Relaxed structures: P-3m1 Ho2O2Se(01-11) on Pnma GdGaO3(001)

3 cells of Ho2O2Se(01-11) on 2 of GdGaO3(001), with [1-101] along [110]; the film is strained by +1.0% and −2.8% in the plane and +1.0% along its normal. The learned potential PET-MAD placed the film on the substrate, for up to three pairs of terminations. DFT then relaxed up to 6 Å on each side of the interface, with the rest of the substrate held and the rest of the film rigid, and the same atoms of each slab alone.

The interface (28 Ga, 28 Gd, 42 Ho, 126 O and 21 Se atoms), relaxed in r2SCAN+rVV10:
245
Lattice="5.5285 7.5784 0 -5.5285 7.5784 0 0 0 51.84" pbc="T T F"
O 1.833 3.613 6.587
O -3.697 7.754 6.591
O 1.831 7.754 6.591
O 1.833 11.192 6.587
O 0.12 5.685 7.005
O 0.12 13.263 7.005
Gd -3.099 5.685 7.395
Gd 2.43 5.686 7.395
Gd -2.604 9.476 7.361
Gd 2.924 9.476 7.361
Ga 0.165 3.82 7.491
Ga -5.364 7.55 7.494
Ga 0.164 7.55 7.494
Ga 0.165 11.398 7.491
O -0.311 1.896 7.675
O -0.311 9.475 7.675
O -1.626 4.176 8.441
O -1.625 7.19 8.442
O 3.904 7.19 8.442
O -1.626 11.754 8.441
O -4.451 7.218 9.15
O 1.078 7.218 9.15
O 1.075 4.144 9.151
O 1.075 11.723 9.151
O -2.99 9.472 9.504
O 2.538 9.472 9.504
Gd -0.375 5.683 9.929
Gd -0.375 13.261 9.929
Ga -2.749 7.571 10.05
Ga 2.779 7.571 10.05
Ga -2.75 3.797 10.05
Ga -2.75 11.376 10.05
Gd 0.343 1.895 10.16
Gd 0.343 9.473 10.16
O -2.554 5.684 10.611
O 2.974 5.684 10.611
O -1.121 3.35 11.106
O -1.12 8.017 11.106
O 4.408 8.017 11.106
O -1.121 10.929 11.106
O 1.659 3.397 11.641
O -3.869 7.97 11.641
O 1.659 7.97 11.641
O 1.659 10.975 11.641
O 0.166 5.684 12.161
O 0.166 13.262 12.161
Gd -2.416 9.473 12.6
Gd 3.112 9.473 12.6
Ga 0 0 12.689
Ga 0 3.789 12.689
Ga 0 7.578 12.689
Ga 0 11.367 12.689
Gd -3.112 5.684 12.777
Gd 2.416 5.684 12.777
O -0.166 1.895 13.216
O -0.166 9.473 13.216
O -1.659 4.181 13.736
O -1.659 7.186 13.736
O 3.869 7.186 13.736
O -1.659 11.76 13.736
O 1.105 4.181 14.284
O -4.423 7.186 14.284
O 1.105 7.186 14.284
O 1.105 11.76 14.284
O -2.93 9.473 14.804
O 2.598 9.473 14.804
Gd -0.348 5.684 15.243
Gd -0.348 13.262 15.243
Ga -2.764 3.789 15.331
Ga 2.764 3.789 15.331
Ga -2.764 7.578 15.331
Ga 2.764 7.578 15.331
Gd 0.348 1.895 15.42
Gd 0.348 9.473 15.42
O -2.598 5.684 15.859
O 2.93 5.684 15.859
O -1.105 3.397 16.379
O -1.105 7.97 16.379
O 4.423 7.97 16.379
O -1.105 10.975 16.379
O 1.659 3.397 16.927
O -3.869 7.97 16.927
O 1.659 7.97 16.927
O 1.659 10.975 16.927
O 0.166 5.684 17.447
O 0.166 13.262 17.447
Gd -2.416 9.473 17.886
Gd 3.112 9.473 17.886
Ga 0 0 17.974
Ga 0 3.789 17.974
Ga 0 7.578 17.974
Ga 0 11.367 17.974
Gd -3.112 5.684 18.062
Gd 2.416 5.684 18.062
O -0.166 1.895 18.501
O -0.166 9.473 18.501
O -1.652 4.173 19.004
O -1.662 7.164 18.977
O 3.848 7.215 18.97
O -1.67 11.767 18.965
O 1.127 4.145 19.588
O -4.389 7.209 19.55
O 1.125 7.187 19.578
O 1.136 11.761 19.564
O -2.886 9.475 20.134
O 2.538 9.497 20.153
Gd -0.357 13.268 20.434
Gd -0.364 5.667 20.478
Ga -2.747 7.562 20.602
Ga 2.753 7.597 20.626
Ga -2.728 11.383 20.623
Ga 2.745 11.364 20.598
Gd 0.407 1.964 20.712
Gd 0.316 9.415 20.795
O -2.637 5.644 21.13
O 2.952 5.722 21.095
O -0.995 7.676 21.441
O -1.003 11.162 21.43
O 4.467 7.955 21.468
O -1.097 3.541 21.577
O -3.813 7.93 22.207
O 1.757 3.549 22.306
O 1.75 7.934 22.409
O 1.656 10.975 22.515
O 0.184 13.219 22.732
O 0.361 5.732 23.027
Ga -5.503 7.583 22.962
Ga -0.058 3.856 23.142
Ga -0.225 11.289 23.124
Ga -0.303 7.533 23.184
Gd 2.698 5.774 23.349
O -0.439 9.397 23.315
O 0.037 1.958 23.358
Gd -3.095 5.52 23.351
Gd 3.251 9.454 23.379
Gd -2.747 9.466 23.634
O -1.983 7.332 24.13
O 4.169 7.404 24.136
O -1.732 11.527 24.311
O -1.547 3.988 24.354
O -4.253 5.854 25.472
O 2.819 5.995 25.739
O -0.579 6.068 26.011
Se 1.231 1.751 26.207
Ho 4.823 6.942 26.2
Ho -2.44 6.993 26.376
Se 2.948 9.299 26.36
Se -0.627 9.307 26.52
Ho -0.721 4.037 26.589
Ho -2.459 11.584 26.637
Ho 1.162 6.995 26.654
Ho 1.177 11.561 26.754
O -0.646 12.595 27.38
O 1.215 4.904 27.547
O -2.551 4.969 27.464
O 4.879 7.497 28.508
O -2.522 7.486 28.615
O 1.202 7.482 28.757
Ho -4.349 8.488 29.333
Ho -0.683 8.489 29.374
Ho 3.064 8.486 29.37
Se -0.665 3.15 29.452
Se -2.488 10.744 29.487
Se 1.185 10.763 29.5
Ho -2.506 5.455 29.634
Ho -0.655 13.051 29.593
Ho 1.191 5.402 29.68
O -0.678 6.44 30.394
O -4.365 6.472 30.371
O 3.075 6.456 30.386
O -4.341 8.931 31.574
O -0.656 8.931 31.574
O 3.03 8.931 31.574
Ho -0.656 2.361 32.337
Ho -2.499 9.94 32.337
Ho 1.187 9.94 32.337
Se -2.498 4.63 32.462
Se 1.188 4.63 32.462
Se -0.655 12.208 32.462
Ho -4.341 6.898 32.586
Ho -0.655 6.898 32.586
Ho 3.03 6.899 32.586
O -2.498 7.907 33.349
O 1.187 7.907 33.349
O 4.873 7.907 33.349
O -0.656 2.804 34.554
O -2.499 10.382 34.554
O 1.187 10.382 34.554
Ho -2.499 3.813 35.317
Ho 1.187 3.813 35.317
Ho -0.656 11.391 35.317
Se -4.341 6.081 35.441
Se -0.655 6.081 35.441
Se 3.031 6.081 35.441
Ho -2.498 8.349 35.566
Ho 1.187 8.349 35.566
Ho 4.873 8.35 35.566
O 1.187 1.78 36.329
O -0.655 9.358 36.329
O 3.03 9.358 36.329
O -2.499 4.255 37.534
O 1.187 4.255 37.534
O -0.656 11.833 37.534
Ho -0.656 5.264 38.297
Ho 3.03 5.264 38.297
Ho 1.187 12.842 38.297
Se -2.498 7.532 38.422
Se 1.188 7.532 38.422
Se 4.873 7.532 38.422
Ho 1.187 2.222 38.546
Ho -0.655 9.801 38.546
Ho 3.03 9.801 38.546
O -0.655 3.231 39.309
O -2.498 10.809 39.309
O 1.187 10.809 39.309
O -0.654 5.694 40.53
O 3.031 5.694 40.53
O 1.188 13.272 40.53
Ho -2.497 6.721 41.262
Ho 1.188 6.721 41.262
Ho 4.874 6.721 41.262
Se -4.341 9.001 41.401
Se -0.656 9.001 41.401
Se 3.03 9.001 41.401
Ho -0.656 3.67 41.592
Ho -2.499 11.249 41.592
Ho 1.187 11.249 41.592
O -2.498 4.69 42.354
O 1.188 4.69 42.354
O -0.655 12.268 42.354
O -2.499 7.222 43.425
O 1.187 7.222 43.425
O 4.872 7.222 43.425
Ho -4.343 8.198 44.192
Ho -0.658 8.198 44.192
Ho 3.028 8.198 44.192
Ho -2.501 5.22 44.557
Ho 1.185 5.22 44.557
Ho -0.658 12.799 44.557
Se -0.655 2.844 44.672
Se -2.498 10.423 44.672
Se 1.187 10.423 44.672
O -4.343 6.239 45.189
O -0.658 6.239 45.189
O 3.028 6.239 45.189

The strained slab of P-3m1 Ho2O2Se(01-11) alone (42 Ho, 42 O and 21 Se atoms), relaxed in r2SCAN+rVV10:
105
Lattice="5.5285 7.5784 0 -5.5285 7.5784 0 0 0 33.6" pbc="T T F"
O -0.66 5.918 7.158
O 3.026 5.918 7.158
O 1.183 13.497 7.158
Se 1.183 1.725 7.652
Se -0.66 9.303 7.652
Se 3.026 9.303 7.652
Ho -2.503 6.915 7.768
Ho 1.183 6.915 7.768
Ho 4.869 6.915 7.768
Ho -0.66 3.956 8.127
Ho -2.503 11.535 8.127
Ho 1.183 11.535 8.127
O -2.503 4.928 8.88
O 1.183 4.928 8.88
O -0.66 12.506 8.88
O -2.503 7.46 9.945
O 1.183 7.46 9.945
O 4.869 7.46 9.945
Ho -4.346 8.476 10.68
Ho -0.66 8.476 10.68
Ho 3.026 8.476 10.68
Se -0.66 3.149 10.874
Se -2.503 10.728 10.874
Se 1.183 10.728 10.874
Ho -2.503 5.441 11.018
Ho 1.183 5.441 11.018
Ho -0.66 13.019 11.018
O -4.345 6.458 11.738
O -0.66 6.458 11.738
O 3.026 6.458 11.738
O -4.346 8.921 12.934
O -0.66 8.921 12.934
O 3.026 8.921 12.934
Ho -0.66 2.351 13.697
Ho -2.503 9.93 13.697
Ho 1.183 9.93 13.697
Se -2.502 4.62 13.822
Se 1.184 4.62 13.822
Se -0.659 12.198 13.822
Ho -4.345 6.888 13.946
Ho -0.66 6.888 13.946
Ho 3.026 6.888 13.946
O -2.502 7.897 14.709
O 1.183 7.897 14.709
O 4.869 7.897 14.709
O -0.66 2.793 15.914
O -2.503 10.372 15.914
O 1.183 10.372 15.914
Ho -2.503 3.802 16.677
Ho 1.183 3.802 16.677
Ho -0.66 11.381 16.677
Se -4.345 6.071 16.802
Se -0.659 6.071 16.802
Se 3.026 6.071 16.802
Ho -2.502 8.339 16.926
Ho 1.183 8.339 16.926
Ho 4.869 8.339 16.926
O 1.183 1.77 17.689
O -0.66 9.348 17.689
O 3.026 9.348 17.689
O -2.503 4.244 18.894
O 1.183 4.245 18.894
O -0.66 11.823 18.894
Ho -0.66 5.253 19.657
Ho 3.025 5.253 19.657
Ho 1.183 12.832 19.657
Se -2.502 7.522 19.782
Se 1.184 7.522 19.782
Se 4.869 7.522 19.782
Ho 1.183 2.212 19.906
Ho -0.66 9.79 19.906
Ho 3.026 9.79 19.906
O -0.66 3.221 20.669
O -2.502 10.799 20.669
O 1.183 10.799 20.669
O -0.659 5.683 21.89
O 3.027 5.684 21.89
O 1.184 13.262 21.89
Ho -2.502 6.71 22.622
Ho 1.184 6.71 22.622
Ho 4.87 6.71 22.622
Se -4.345 8.991 22.761
Se -0.66 8.991 22.761
Se 3.026 8.991 22.761
Ho -0.66 3.66 22.952
Ho -2.503 11.238 22.952
Ho 1.183 11.238 22.952
O -2.502 4.679 23.714
O 1.184 4.679 23.714
O -0.659 12.258 23.714
O -2.503 7.211 24.786
O 1.182 7.211 24.786
O 4.868 7.211 24.786
Ho -4.348 8.188 25.552
Ho -0.662 8.188 25.552
Ho 3.024 8.188 25.552
Ho -2.505 5.21 25.918
Ho 1.181 5.21 25.918
Ho -0.662 12.788 25.918
Se -0.66 2.834 26.032
Se -2.502 10.412 26.032
Se 1.183 10.412 26.032
O -4.348 6.229 26.549
O -0.662 6.229 26.549
O 3.024 6.229 26.549
